Relaxed point defects in SnLi2Te3 (C2/m)

Each is one defect in a periodic cell, named by the atoms that it adds and removes. Nearby atoms may have rearranged, and its site needn't be the most stable one. Unless it was free, the lattice is the bulk crystal's, which may come from another functional.

One interstitial H atom (HLi12Sn6Te18), relaxed in r2SCAN+rVV10 with the lattice free:
37
Lattice="1.2133 6.3548 6.9218 1.2114 -6.3517 6.9196 12.1264 0.0031 6.9211" pbc="T T T"
Te 1.094 -0.034 1.786
Li 2.457 2.011 3.555
Te 3.788 -0.01 5.153
Sn 4.884 -2.098 6.923
Li 8.466 -0.016 6.895
Sn 4.913 2.086 6.903
Sn 1.217 4.219 6.874
Te 2.448 2.155 8.548
Te 9.783 -2.217 8.629
Te 2.351 -2.065 8.64
Te 9.651 2.095 8.566
Te 6.053 4.185 8.604
Te 6.04 -4.164 8.652
Te 6.005 -0.002 8.676
H 3.407 -2.184 9.995
Li 7.284 -2.242 10.345
Li 10.798 3.973 10.3
Li 10.87 0.002 10.362
Li 3.703 0.155 10.394
Li 7.26 2.317 10.408
Li 3.638 3.959 10.384
Li 7.314 6.349 10.407
Li 11.069 -3.992 10.461
Te 8.509 -4.124 12.083
Te 4.828 -2.184 12.113
Te 8.594 -0.003 12.083
Te 12.082 2.19 12.083
Te 4.841 2.14 12.215
Te 8.496 4.181 12.181
Te 12.286 -2.11 12.328
Sn 13.253 -4.464 13.781
Sn 9.706 -2.082 13.85
Li 13.321 0.216 13.755
Li 6.088 0 13.862
Sn 9.691 2.075 13.863
Te 10.8 -0.01 15.628
Te 13.401 -0.046 18.906
